Relaxed structures from a DFT study of C at the Σ9 (111)/(-1-15)[1-10] asymmetric tilt grain boundary in fcc Cu

They can include metastable forms and reference structures, such as a clean host or a free molecule. Learned potentials proposed many of the starting structures, and made any amorphous part.

A periodic cell (1 C and 216 Cu atoms), relaxed in r2SCAN with the first 36 atoms held:
217
Lattice="7.5851 0 0 0 13.1378 0 0 6.1468 25.0538" pbc="T T T"
Cu 1.896 10.55 0.314
Cu 4.425 10.55 0.314
Cu 6.953 10.55 0.314
Cu 0.632 3.901 0.611
Cu 3.16 3.901 0.611
Cu 5.689 3.901 0.611
Cu 0.632 8.397 0.719
Cu 3.16 8.397 0.719
Cu 5.689 8.397 0.719
Cu 0.632 12.744 0.746
Cu 3.16 12.744 0.746
Cu 5.689 12.744 0.746
Cu 1.896 1.789 0.836
Cu 4.425 1.789 0.836
Cu 6.953 1.789 0.836
Cu 1.896 6.117 0.781
Cu 4.425 6.117 0.781
Cu 6.953 6.117 0.781
Cu 0.632 15.671 23.063
Cu 3.16 15.671 23.063
Cu 5.689 15.671 23.063
Cu 1.896 9.427 23.231
Cu 4.425 9.427 23.231
Cu 6.953 9.427 23.231
Cu 0.632 18.055 23.549
Cu 3.16 18.055 23.549
Cu 5.689 18.055 23.549
Cu 0.632 11.553 23.761
Cu 3.16 11.553 23.761
Cu 5.689 11.553 23.761
Cu 0.632 7.413 23.896
Cu 3.16 7.413 23.896
Cu 5.689 7.413 23.896
Cu 1.896 13.727 23.872
Cu 4.425 13.727 23.872
Cu 6.953 13.727 23.872
Cu 0.636 9.882 2.619
Cu 3.166 9.882 2.618
Cu 5.693 9.882 2.62
Cu 1.9 12.01 2.735
Cu 4.428 12.011 2.732
Cu 6.957 12.011 2.732
Cu 0.633 1.058 2.837
Cu 3.165 1.058 2.837
Cu 5.692 1.059 2.838
Cu 1.901 3.266 2.787
Cu 4.431 3.27 2.794
Cu 6.957 3.27 2.794
Cu 0.635 5.417 2.798
Cu 3.165 5.416 2.797
Cu 5.693 5.42 2.802
Cu 1.9 7.643 2.752
Cu 4.429 7.643 2.756
Cu 6.956 7.645 2.757
Cu 1.906 9.117 4.723
Cu 4.436 9.118 4.731
Cu 6.961 9.119 4.734
Cu 0.641 6.896 4.802
Cu 3.169 6.895 4.802
Cu 5.698 6.901 4.814
Cu 0.639 11.287 4.769
Cu 3.171 11.287 4.769
Cu 5.697 11.29 4.768
Cu 1.904 13.465 4.848
Cu 0.641 2.52 4.868
Cu 3.171 2.521 4.867
Cu 5.699 2.522 4.873
Cu 1.905 4.688 4.863
Cu 4.433 4.701 4.879
Cu 6.962 4.699 4.879
Cu 4.434 13.465 4.853
Cu 6.96 13.465 4.853
Cu 0.643 8.362 6.79
Cu 3.175 8.362 6.79
Cu 5.701 8.371 6.817
Cu 1.908 10.553 6.809
Cu 4.444 10.556 6.815
Cu 6.958 10.558 6.818
Cu 1.908 1.781 6.931
Cu 4.437 1.783 6.933
Cu 6.965 1.783 6.933
Cu 1.907 6.136 6.859
Cu 4.434 6.162 6.891
Cu 6.965 6.161 6.89
Cu 0.644 12.736 6.875
Cu 3.172 12.735 6.875
Cu 5.701 12.738 6.888
Cu 0.642 3.942 6.958
Cu 3.172 3.943 6.958
Cu 5.7 3.953 6.967
Cu 1.913 7.593 8.818
Cu 0.631 9.811 8.835
Cu 3.195 9.813 8.831
Cu 0.646 5.397 8.944
Cu 3.177 5.398 8.946
Cu 4.44 7.645 8.885
Cu 6.972 7.643 8.884
Cu 5.705 9.818 8.889
Cu 1.913 12.009 8.898
Cu 4.431 12.006 8.908
Cu 6.981 12.008 8.91
Cu 5.704 5.421 8.961
Cu 0.646 14.199 8.973
Cu 3.18 14.199 8.973
Cu 5.705 14.201 8.979
Cu 1.912 3.187 9.095
Cu 4.442 3.194 9.092
Cu 6.966 3.194 9.093
Cu 1.92 9.013 10.774
Cu 0.64 6.92 10.899
Cu 3.194 6.92 10.901
Cu 5.71 6.951 10.931
Cu 0.655 11.227 10.931
Cu 3.179 11.228 10.928
Cu 5.71 11.27 10.909
Cu 1.913 4.678 11.025
Cu 4.443 4.677 11.027
Cu 6.967 4.678 11.027
Cu 4.47 9.13 11.008
Cu 6.95 9.129 11.006
Cu 1.913 13.506 10.963
Cu 4.436 13.465 10.973
Cu 6.979 13.466 10.974
Cu 0.644 15.675 11.379
Cu 3.181 15.673 11.376
Cu 5.704 15.654 11.366
C 1.915 10.212 12.234
Cu 0.646 5.607 12.902
Cu 3.166 5.606 12.903
Cu 5.699 5.573 12.911
Cu 4.469 11.913 12.898
Cu 6.949 11.914 12.898
Cu 1.917 12.027 12.914
Cu 4.447 7.765 13.01
Cu 6.957 7.766 13.01
Cu 1.909 7.865 12.954
Cu 1.918 14.425 13.235
Cu 4.444 14.38 13.22
Cu 6.975 14.381 13.221
Cu 5.709 9.883 13.585
Cu 4.428 3.631 13.693
Cu 6.971 3.633 13.696
Cu 1.907 3.663 13.72
Cu 3.212 9.948 13.703
Cu 0.62 9.952 13.707
Cu 0.641 12.794 14.77
Cu 3.19 12.795 14.77
Cu 5.708 12.777 14.761
Cu 4.433 6.146 14.875
Cu 6.96 6.147 14.877
Cu 1.903 6.183 14.854
Cu 4.449 8.53 15.344
Cu 6.973 8.53 15.345
Cu 0.646 15.181 15.277
Cu 3.18 15.181 15.276
Cu 5.705 15.167 15.265
Cu 1.918 8.539 15.362
Cu 4.442 10.926 15.802
Cu 6.965 10.926 15.803
Cu 1.913 10.952 15.848
Cu 0.646 4.375 15.938
Cu 3.162 4.375 15.936
Cu 5.697 4.359 15.932
Cu 1.912 13.474 16.748
Cu 4.444 13.471 16.746
Cu 6.964 13.47 16.746
Cu 0.645 6.901 16.843
Cu 3.171 6.902 16.843
Cu 5.699 6.906 16.842
Cu 0.642 9.304 17.376
Cu 3.177 9.305 17.375
Cu 5.703 9.301 17.38
Cu 1.906 15.865 17.364
Cu 4.435 15.863 17.363
Cu 6.962 15.862 17.362
Cu 0.637 11.686 17.925
Cu 3.174 11.687 17.926
Cu 5.698 11.681 17.92
Cu 1.903 5.135 18.019
Cu 4.431 5.134 18.013
Cu 6.958 5.133 18.013
Cu 0.641 14.19 18.779
Cu 3.173 14.19 18.779
Cu 5.7 14.191 18.784
Cu 1.906 7.64 18.889
Cu 4.432 7.638 18.888
Cu 6.964 7.638 18.888
Cu 1.903 10.013 19.435
Cu 4.43 10.01 19.437
Cu 6.96 10.011 19.436
Cu 0.637 16.602 19.418
Cu 3.168 16.602 19.419
Cu 5.694 16.602 19.42
Cu 1.901 12.416 19.954
Cu 4.431 12.413 19.953
Cu 6.958 12.414 19.954
Cu 0.636 5.856 20.059
Cu 3.164 5.856 20.06
Cu 5.692 5.858 20.056
Cu 1.903 14.962 20.84
Cu 4.431 14.963 20.842
Cu 6.96 14.964 20.843
Cu 0.637 8.392 21.026
Cu 3.165 8.392 21.028
Cu 5.693 8.392 21.025
Cu 0.632 10.781 21.46
Cu 3.159 10.781 21.461
Cu 5.687 10.781 21.459
Cu 1.897 17.289 21.508
Cu 4.426 17.29 21.508
Cu 6.954 17.291 21.506
Cu 0.637 13.18 21.903
Cu 3.166 13.179 21.903
Cu 5.694 13.18 21.903
Cu 1.897 6.537 22.049
Cu 4.426 6.537 22.048
Cu 6.954 6.537 22.047

A periodic cell (1 C and 216 Cu atoms), relaxed in r2SCAN with the first 36 atoms held:
217
Lattice="7.5851 0 0 0 13.1378 0 0 6.1468 25.0538" pbc="T T T"
Cu 1.896 10.55 0.314
Cu 4.425 10.55 0.314
Cu 6.953 10.55 0.314
Cu 0.632 3.901 0.611
Cu 3.16 3.901 0.611
Cu 5.689 3.901 0.611
Cu 0.632 8.397 0.719
Cu 3.16 8.397 0.719
Cu 5.689 8.397 0.719
Cu 0.632 12.744 0.746
Cu 3.16 12.744 0.746
Cu 5.689 12.744 0.746
Cu 1.896 1.789 0.836
Cu 4.425 1.789 0.836
Cu 6.953 1.789 0.836
Cu 1.896 6.117 0.781
Cu 4.425 6.117 0.781
Cu 6.953 6.117 0.781
Cu 0.632 15.671 23.063
Cu 3.16 15.671 23.063
Cu 5.689 15.671 23.063
Cu 1.896 9.427 23.231
Cu 4.425 9.427 23.231
Cu 6.953 9.427 23.231
Cu 0.632 18.055 23.549
Cu 3.16 18.055 23.549
Cu 5.689 18.055 23.549
Cu 0.632 11.553 23.761
Cu 3.16 11.553 23.761
Cu 5.689 11.553 23.761
Cu 0.632 7.413 23.896
Cu 3.16 7.413 23.896
Cu 5.689 7.413 23.896
Cu 1.896 13.727 23.872
Cu 4.425 13.727 23.872
Cu 6.953 13.727 23.872
Cu 0.635 9.905 2.615
Cu 3.164 9.906 2.611
Cu 5.692 9.907 2.611
Cu 1.899 12.038 2.73
Cu 4.427 12.04 2.732
Cu 6.955 12.038 2.73
Cu 0.634 1.095 2.827
Cu 3.163 1.095 2.828
Cu 5.691 1.094 2.828
Cu 1.901 3.303 2.786
Cu 4.429 3.304 2.787
Cu 6.957 3.304 2.786
Cu 0.635 5.449 2.808
Cu 3.163 5.449 2.81
Cu 5.692 5.45 2.811
Cu 1.9 7.669 2.758
Cu 4.428 7.669 2.76
Cu 6.956 7.669 2.758
Cu 1.906 9.16 4.732
Cu 4.432 9.161 4.733
Cu 6.959 9.161 4.732
Cu 0.64 6.946 4.815
Cu 3.168 6.946 4.82
Cu 5.697 6.947 4.821
Cu 0.638 11.332 4.757
Cu 3.167 11.331 4.759
Cu 5.695 11.331 4.758
Cu 1.902 13.524 4.821
Cu 4.431 13.523 4.825
Cu 6.961 13.524 4.822
Cu 0.639 2.582 4.864
Cu 3.167 2.582 4.863
Cu 5.697 2.581 4.863
Cu 1.903 4.749 4.887
Cu 6.961 4.749 4.888
Cu 4.431 4.751 4.891
Cu 0.641 8.426 6.814
Cu 3.172 8.43 6.821
Cu 5.696 8.43 6.823
Cu 1.905 10.612 6.804
Cu 4.433 10.615 6.808
Cu 6.96 10.613 6.806
Cu 0.641 12.814 6.825
Cu 3.166 12.816 6.821
Cu 5.7 12.816 6.822
Cu 1.904 1.861 6.915
Cu 4.434 1.861 6.915
Cu 6.963 1.861 6.916
Cu 1.905 6.227 6.898
Cu 4.434 6.233 6.905
Cu 6.963 6.228 6.899
Cu 0.641 4.024 6.987
Cu 3.168 4.023 6.98
Cu 5.699 4.022 6.979
Cu 1.91 12.112 8.816
Cu 4.437 12.126 8.805
Cu 6.964 12.113 8.816
Cu 1.915 7.725 8.898
Cu 4.437 7.74 8.919
Cu 6.962 7.725 8.901
Cu 0.643 9.891 8.854
Cu 3.18 9.896 8.873
Cu 5.691 9.897 8.876
Cu 0.644 14.288 8.946
Cu 3.171 14.291 8.946
Cu 5.702 14.291 8.945
Cu 0.645 5.522 8.981
Cu 3.173 5.508 8.965
Cu 5.702 5.507 8.965
Cu 1.908 3.273 9.108
Cu 4.437 3.272 9.101
Cu 6.966 3.273 9.109
Cu 0.646 11.426 10.787
Cu 3.187 11.437 10.787
Cu 5.691 11.438 10.788
Cu 1.909 13.592 10.944
Cu 4.439 13.604 10.941
Cu 6.967 13.594 10.944
Cu 1.908 4.784 11.01
Cu 4.439 4.766 11.007
Cu 6.971 4.784 11.01
Cu 3.198 7.04 10.952
Cu 5.681 7.038 10.951
Cu 0.648 7.071 10.981
Cu 1.979 9.311 10.986
Cu 6.892 9.313 10.996
Cu 4.436 9.304 11.111
Cu 0.647 15.771 11.442
Cu 3.171 15.768 11.445
Cu 5.705 15.77 11.449
C 0.643 8.754 12.231
Cu 1.917 11.869 12.792
Cu 4.44 11.856 12.793
Cu 6.963 11.871 12.792
Cu 5.693 5.549 12.926
Cu 0.645 5.552 12.939
Cu 3.18 5.552 12.926
Cu 4.438 7.784 13.048
Cu 6.864 7.744 13.098
Cu 2.014 7.751 13.093
Cu 1.916 14.338 13.224
Cu 4.445 14.333 13.224
Cu 6.974 14.34 13.224
Cu 1.908 3.59 13.722
Cu 4.435 3.581 13.722
Cu 6.964 3.591 13.725
Cu 5.686 9.948 13.743
Cu 0.651 9.956 13.788
Cu 3.203 9.952 13.751
Cu 0.649 12.66 14.694
Cu 3.178 12.669 14.697
Cu 5.705 12.668 14.696
Cu 1.913 6.093 14.918
Cu 4.435 6.118 14.898
Cu 6.957 6.089 14.92
Cu 0.648 15.079 15.264
Cu 3.175 15.082 15.264
Cu 5.707 15.083 15.264
Cu 1.928 8.486 15.426
Cu 4.447 8.494 15.388
Cu 6.962 8.484 15.426
Cu 0.641 4.289 15.935
Cu 3.179 4.29 15.936
Cu 5.687 4.29 15.937
Cu 1.911 10.889 15.87
Cu 4.44 10.89 15.872
Cu 6.967 10.888 15.871
Cu 1.909 13.392 16.703
Cu 4.439 13.392 16.7
Cu 6.969 13.392 16.703
Cu 0.645 6.854 16.884
Cu 3.178 6.858 16.884
Cu 5.696 6.858 16.884
Cu 6.962 15.796 17.349
Cu 0.645 9.261 17.421
Cu 3.18 9.261 17.425
Cu 5.697 9.261 17.424
Cu 1.908 15.796 17.35
Cu 4.434 15.788 17.356
Cu 1.906 5.074 18.01
Cu 4.431 5.074 18.014
Cu 6.959 5.075 18.01
Cu 0.641 11.649 17.956
Cu 3.169 11.65 17.953
Cu 5.698 11.649 17.953
Cu 0.642 14.14 18.755
Cu 3.17 14.134 18.756
Cu 5.701 14.135 18.756
Cu 1.907 7.602 18.926
Cu 4.435 7.603 18.928
Cu 6.962 7.603 18.925
Cu 0.638 16.555 19.407
Cu 3.167 16.553 19.408
Cu 5.694 16.554 19.408
Cu 1.904 9.983 19.462
Cu 4.431 9.984 19.468
Cu 6.958 9.984 19.462
Cu 1.901 12.392 19.971
Cu 4.431 12.393 19.971
Cu 6.96 12.392 19.971
Cu 0.636 5.808 20.055
Cu 3.164 5.808 20.058
Cu 5.692 5.809 20.058
Cu 1.903 14.933 20.826
Cu 4.431 14.932 20.827
Cu 6.959 14.934 20.827
Cu 0.638 8.376 21.05
Cu 3.166 8.376 21.056
Cu 5.695 8.377 21.055
Cu 0.632 10.769 21.471
Cu 3.16 10.772 21.47
Cu 5.69 10.772 21.471
Cu 1.897 17.262 21.503
Cu 4.425 17.261 21.506
Cu 6.954 17.262 21.503
Cu 0.637 13.17 21.91
Cu 3.165 13.17 21.91
Cu 5.694 13.17 21.911
Cu 1.896 6.513 22.044
Cu 4.426 6.513 22.046
Cu 6.955 6.513 22.044

A periodic cell (1 C and 215 Cu atoms), relaxed in r2SCAN with the first 36 atoms held:
216
Lattice="7.5851 0 0 0 13.1378 0 0 6.1468 25.0538" pbc="T T T"
Cu 1.896 10.55 0.314
Cu 4.425 10.55 0.314
Cu 6.953 10.55 0.314
Cu 0.632 3.901 0.611
Cu 3.16 3.901 0.611
Cu 5.689 3.901 0.611
Cu 0.632 8.397 0.719
Cu 3.16 8.397 0.719
Cu 5.689 8.397 0.719
Cu 0.632 12.744 0.746
Cu 3.16 12.744 0.746
Cu 5.689 12.744 0.746
Cu 1.896 1.789 0.836
Cu 4.425 1.789 0.836
Cu 6.953 1.789 0.836
Cu 1.896 6.117 0.781
Cu 4.425 6.117 0.781
Cu 6.953 6.117 0.781
Cu 0.632 15.671 23.063
Cu 3.16 15.671 23.063
Cu 5.689 15.671 23.063
Cu 1.896 9.427 23.231
Cu 4.425 9.427 23.231
Cu 6.953 9.427 23.231
Cu 0.632 18.055 23.549
Cu 3.16 18.055 23.549
Cu 5.689 18.055 23.549
Cu 0.632 11.553 23.761
Cu 3.16 11.553 23.761
Cu 5.689 11.553 23.761
Cu 0.632 7.413 23.896
Cu 3.16 7.413 23.896
Cu 5.689 7.413 23.896
Cu 1.896 13.727 23.872
Cu 4.425 13.727 23.872
Cu 6.953 13.727 23.872
Cu 0.637 9.906 2.625
Cu 3.164 9.905 2.626
Cu 5.694 9.906 2.626
Cu 1.9 12.038 2.75
Cu 0.636 1.088 2.839
Cu 3.166 1.089 2.837
Cu 5.692 1.089 2.838
Cu 1.902 3.303 2.786
Cu 4.431 3.303 2.789
Cu 6.959 3.303 2.787
Cu 0.636 5.455 2.813
Cu 3.165 5.454 2.812
Cu 5.693 5.453 2.81
Cu 1.901 7.675 2.766
Cu 4.429 7.676 2.765
Cu 6.958 7.675 2.765
Cu 4.428 12.036 2.75
Cu 6.956 12.037 2.751
Cu 0.642 6.958 4.828
Cu 3.171 6.957 4.825
Cu 5.7 6.953 4.821
Cu 1.906 9.165 4.758
Cu 4.434 9.165 4.755
Cu 6.965 9.165 4.756
Cu 0.643 11.328 4.796
Cu 3.168 11.326 4.796
Cu 5.699 11.327 4.799
Cu 0.643 2.579 4.863
Cu 3.172 2.578 4.864
Cu 5.7 2.578 4.865
Cu 1.907 4.754 4.883
Cu 4.435 4.753 4.887
Cu 6.962 4.755 4.887
Cu 1.907 13.517 4.851
Cu 4.434 13.514 4.853
Cu 6.962 13.516 4.853
Cu 3.171 8.438 6.845
Cu 5.702 8.433 6.838
Cu 1.911 1.859 6.92
Cu 4.439 1.856 6.922
Cu 6.966 1.858 6.92
Cu 1.908 6.239 6.896
Cu 4.437 6.239 6.896
Cu 6.964 6.239 6.899
Cu 0.645 8.443 6.856
Cu 1.906 10.609 6.876
Cu 4.435 10.607 6.864
Cu 6.971 10.607 6.871
Cu 0.647 12.8 6.874
Cu 3.171 12.803 6.875
Cu 5.705 12.801 6.877
Cu 0.644 4.024 6.97
Cu 3.173 4.023 6.97
Cu 5.702 4.024 6.972
Cu 3.177 5.517 8.947
Cu 1.911 7.736 8.918
Cu 4.44 7.737 8.919
Cu 6.974 7.741 8.922
Cu 5.71 9.871 8.935
Cu 1.913 12.094 8.912
Cu 4.434 12.098 8.883
Cu 6.989 12.089 8.907
Cu 0.655 14.287 8.948
Cu 0.648 5.519 8.95
Cu 5.704 5.522 8.951
Cu 0.652 9.908 9.009
Cu 3.179 9.883 8.955
Cu 3.181 14.289 8.961
Cu 5.71 14.284 8.96
Cu 1.915 3.276 9.095
Cu 4.446 3.28 9.092
Cu 6.972 3.277 9.098
Cu 5.683 11.386 10.842
Cu 0.645 7.07 10.948
Cu 3.177 7.058 10.944
Cu 5.709 7.083 10.948
Cu 3.174 11.381 10.918
Cu 6.953 13.602 10.942
Cu 1.914 4.797 10.984
Cu 4.441 4.799 10.983
Cu 6.963 4.805 10.985
Cu 0.736 11.438 11.043
Cu 1.956 13.596 10.952
Cu 4.443 13.578 10.959
Cu 1.927 9.269 11.132
Cu 4.445 9.283 11.153
Cu 6.991 9.323 11.17
Cu 0.652 15.83 11.415
Cu 3.192 15.792 11.419
Cu 5.706 15.791 11.418
C 0.687 13.069 12.406
Cu 4.428 11.872 12.848
Cu 0.642 5.569 12.9
Cu 3.165 5.569 12.898
Cu 5.694 5.579 12.896
Cu 6.865 11.779 12.879
Cu 4.412 7.746 13.031
Cu 1.897 7.761 13.025
Cu 6.955 7.753 13.027
Cu 1.971 14.366 13.211
Cu 4.459 14.371 13.219
Cu 6.959 14.396 13.228
Cu 5.652 9.846 13.604
Cu 0.649 9.897 13.574
Cu 3.129 9.93 13.565
Cu 1.909 3.62 13.726
Cu 4.435 3.617 13.706
Cu 6.958 3.635 13.733
Cu 0.734 12.665 14.531
Cu 3.175 12.69 14.668
Cu 5.681 12.741 14.722
Cu 1.903 6.119 14.879
Cu 4.429 6.107 14.879
Cu 6.959 6.118 14.88
Cu 1.899 8.525 15.33
Cu 4.416 8.5 15.343
Cu 6.958 8.519 15.338
Cu 0.662 15.11 15.255
Cu 3.184 15.114 15.251
Cu 5.71 15.142 15.266
Cu 6.987 10.92 15.747
Cu 1.912 10.898 15.803
Cu 4.433 10.891 15.771
Cu 0.64 4.322 15.938
Cu 3.168 4.317 15.935
Cu 5.693 4.335 15.95
Cu 1.902 13.392 16.652
Cu 4.435 13.428 16.696
Cu 6.997 13.405 16.651
Cu 0.638 6.882 16.838
Cu 3.161 6.88 16.84
Cu 5.696 6.886 16.84
Cu 1.909 15.806 17.341
Cu 6.968 15.813 17.344
Cu 0.636 9.277 17.37
Cu 3.168 9.277 17.375
Cu 5.697 9.29 17.36
Cu 4.434 15.823 17.351
Cu 0.64 11.653 17.908
Cu 3.175 11.657 17.911
Cu 5.704 11.665 17.892
Cu 1.901 5.1 18.002
Cu 4.426 5.111 18.007
Cu 6.957 5.106 18.006
Cu 0.646 14.142 18.731
Cu 3.167 14.144 18.736
Cu 5.708 14.148 18.733
Cu 1.901 7.614 18.888
Cu 4.43 7.617 18.887
Cu 6.956 7.617 18.888
Cu 1.901 9.993 19.429
Cu 4.432 9.995 19.429
Cu 6.956 9.995 19.428
Cu 0.639 16.568 19.4
Cu 3.164 16.572 19.401
Cu 5.696 16.573 19.398
Cu 1.903 12.394 19.945
Cu 4.436 12.397 19.944
Cu 6.96 12.395 19.945
Cu 0.633 5.828 20.049
Cu 3.161 5.829 20.052
Cu 5.689 5.829 20.055
Cu 1.904 14.939 20.816
Cu 4.434 14.939 20.81
Cu 6.962 14.938 20.814
Cu 0.634 8.38 21.022
Cu 3.163 8.381 21.022
Cu 5.691 8.381 21.024
Cu 0.633 10.769 21.458
Cu 3.161 10.771 21.456
Cu 5.69 10.771 21.457
Cu 1.895 17.27 21.5
Cu 4.424 17.269 21.499
Cu 6.952 17.268 21.499
Cu 0.639 13.169 21.899
Cu 3.167 13.17 21.898
Cu 5.696 13.17 21.9
Cu 1.895 6.524 22.042
Cu 4.424 6.525 22.043
Cu 6.953 6.523 22.042

A slab (1 C and 216 Cu atoms), relaxed in r2SCAN with the first 36 atoms held:
217
Lattice="7.5851 0 0 0 13.1378 0 0 0 36.36" pbc="T T F"
Cu 0.634 2.524 16.839
Cu 3.162 2.524 16.839
Cu 5.69 2.524 16.839
Cu 1.898 9.424 17.022
Cu 4.426 9.424 17.022
Cu 6.955 9.424 17.022
Cu 0.634 4.901 17.358
Cu 3.162 4.901 17.358
Cu 5.69 4.901 17.358
Cu 0.634 11.555 17.568
Cu 3.162 11.555 17.568
Cu 5.69 11.555 17.568
Cu 1.898 0.599 17.704
Cu 4.426 0.599 17.704
Cu 6.955 0.599 17.704
Cu 0.634 7.413 17.713
Cu 3.162 7.413 17.713
Cu 5.69 7.413 17.713
Cu 1.898 3.541 19.184
Cu 4.426 3.541 19.184
Cu 6.955 3.541 19.184
Cu 0.634 10.026 19.457
Cu 3.162 10.026 19.457
Cu 5.69 10.026 19.457
Cu 0.634 1.389 19.61
Cu 3.162 1.389 19.61
Cu 5.69 1.389 19.61
Cu 0.634 5.734 19.612
Cu 3.162 5.734 19.612
Cu 5.69 5.734 19.612
Cu 1.898 12.249 19.642
Cu 4.426 12.249 19.642
Cu 6.955 12.249 19.642
Cu 1.898 7.91 19.709
Cu 4.426 7.91 19.709
Cu 6.955 7.91 19.709
Cu 0.649 5.838 6.504
Cu 3.189 5.806 6.514
Cu 5.696 5.807 6.515
Cu 1.92 11.86 6.484
Cu 4.446 11.918 6.485
Cu 6.972 11.856 6.481
Cu 1.916 7.984 6.805
Cu 4.439 7.988 6.8
Cu 6.966 7.983 6.806
Cu 1.97 1.18 6.953
Cu 4.447 1.238 7.043
Cu 6.924 1.173 6.951
C 0.652 2.526 7.043
Cu 1.95 3.834 7.508
Cu 6.931 3.828 7.51
Cu 4.44 3.809 7.61
Cu 0.655 10.059 7.605
Cu 3.188 10.073 7.602
Cu 5.704 10.069 7.6
Cu 0.652 12.665 8.396
Cu 3.181 12.685 8.393
Cu 5.71 12.685 8.394
Cu 1.919 6.179 8.538
Cu 4.443 6.177 8.539
Cu 6.966 6.178 8.537
Cu 0.647 2.033 9.038
Cu 3.186 2.044 9.009
Cu 5.696 2.043 9.008
Cu 1.922 8.558 9.17
Cu 4.449 8.556 9.163
Cu 6.974 8.559 9.169
Cu 1.915 10.961 9.709
Cu 4.443 10.959 9.712
Cu 6.969 10.962 9.711
Cu 0.648 4.424 9.767
Cu 3.172 4.421 9.757
Cu 5.708 4.418 9.756
Cu 1.914 0.301 10.426
Cu 4.439 0.301 10.428
Cu 6.965 0.299 10.427
Cu 0.651 6.885 10.574
Cu 3.182 6.883 10.577
Cu 5.705 6.884 10.578
Cu 1.913 2.714 11.12
Cu 4.436 2.717 11.107
Cu 6.961 2.715 11.121
Cu 0.649 9.294 11.197
Cu 3.177 9.292 11.197
Cu 5.708 9.295 11.196
Cu 1.908 5.143 11.825
Cu 4.437 5.143 11.83
Cu 6.963 5.143 11.826
Cu 0.643 11.706 11.761
Cu 3.171 11.705 11.767
Cu 5.699 11.707 11.766
Cu 0.642 1.031 12.498
Cu 3.172 1.033 12.508
Cu 5.697 1.034 12.507
Cu 1.91 7.619 12.661
Cu 4.439 7.62 12.663
Cu 6.967 7.616 12.662
Cu 0.64 3.453 13.184
Cu 3.172 3.452 13.191
Cu 5.694 3.453 13.19
Cu 1.906 10.013 13.241
Cu 4.434 10.01 13.242
Cu 6.962 10.011 13.241
Cu 1.901 12.438 13.778
Cu 4.432 12.435 13.778
Cu 6.961 12.438 13.778
Cu 0.641 5.85 13.871
Cu 3.167 5.853 13.87
Cu 5.698 5.853 13.87
Cu 1.902 1.811 14.59
Cu 4.433 1.811 14.594
Cu 6.963 1.811 14.59
Cu 0.641 8.385 14.811
Cu 3.169 8.384 14.812
Cu 5.698 8.386 14.814
Cu 1.901 4.14 15.294
Cu 4.429 4.141 15.301
Cu 6.957 4.139 15.295
Cu 0.633 10.788 15.262
Cu 3.161 10.787 15.26
Cu 5.69 10.789 15.26
Cu 0.638 0.061 15.73
Cu 3.166 0.061 15.728
Cu 5.695 0.061 15.728
Cu 1.899 6.533 15.861
Cu 4.429 6.533 15.858
Cu 6.957 6.532 15.862
Cu 0.64 2.891 21.511
Cu 3.167 2.891 21.509
Cu 5.697 2.891 21.509
Cu 1.903 0.657 21.645
Cu 4.432 0.657 21.644
Cu 6.96 0.657 21.645
Cu 1.902 5.021 21.62
Cu 4.431 5.019 21.618
Cu 6.96 5.02 21.619
Cu 1.904 9.425 21.642
Cu 4.433 9.424 21.643
Cu 6.961 9.425 21.642
Cu 0.639 7.206 21.716
Cu 3.167 7.205 21.715
Cu 5.695 7.205 21.715
Cu 0.639 11.578 21.662
Cu 3.168 11.577 21.662
Cu 5.696 11.577 21.662
Cu 1.913 2.142 23.637
Cu 4.441 2.142 23.635
Cu 6.968 2.142 23.636
Cu 0.647 4.308 23.67
Cu 3.175 4.308 23.669
Cu 5.703 4.308 23.669
Cu 1.911 6.487 23.737
Cu 4.439 6.486 23.736
Cu 6.967 6.487 23.737
Cu 0.648 8.692 23.723
Cu 3.176 8.692 23.722
Cu 5.705 8.692 23.722
Cu 1.911 10.877 23.721
Cu 4.439 10.877 23.721
Cu 6.968 10.877 23.721
Cu 0.647 13.072 23.698
Cu 3.176 13.071 23.697
Cu 5.704 13.071 23.697
Cu 0.647 1.404 25.726
Cu 3.176 1.404 25.726
Cu 5.704 1.404 25.726
Cu 1.911 3.586 25.737
Cu 4.439 3.586 25.736
Cu 6.968 3.586 25.737
Cu 0.647 5.764 25.78
Cu 3.176 5.764 25.78
Cu 5.704 5.764 25.78
Cu 1.912 7.959 25.785
Cu 4.44 7.958 25.784
Cu 6.968 7.959 25.785
Cu 0.647 10.152 25.783
Cu 3.175 10.151 25.782
Cu 5.704 10.151 25.782
Cu 1.911 12.346 25.767
Cu 4.439 12.346 25.767
Cu 6.967 12.346 25.767
Cu 1.921 0.679 27.799
Cu 4.449 0.679 27.799
Cu 6.977 0.679 27.799
Cu 0.655 2.863 27.797
Cu 3.184 2.863 27.797
Cu 5.712 2.863 27.797
Cu 1.92 5.045 27.826
Cu 4.448 5.045 27.827
Cu 6.977 5.045 27.826
Cu 0.656 7.236 27.84
Cu 3.185 7.236 27.84
Cu 5.713 7.236 27.84
Cu 1.92 9.427 27.839
Cu 4.448 9.427 27.838
Cu 6.977 9.427 27.839
Cu 0.656 11.621 27.826
Cu 3.185 11.62 27.825
Cu 5.713 11.62 27.826
Cu 1.924 2.136 29.843
Cu 4.453 2.136 29.844
Cu 6.981 2.135 29.843
Cu 0.661 13.088 29.849
Cu 3.189 13.088 29.849
Cu 5.718 13.088 29.849
Cu 0.66 4.318 29.861
Cu 3.188 4.318 29.862
Cu 5.716 4.318 29.861
Cu 1.925 6.507 29.878
Cu 4.453 6.507 29.878
Cu 6.982 6.507 29.878
Cu 0.66 8.7 29.881
Cu 3.189 8.7 29.881
Cu 5.717 8.7 29.881
Cu 1.925 10.895 29.87
Cu 4.453 10.895 29.87
Cu 6.981 10.895 29.87
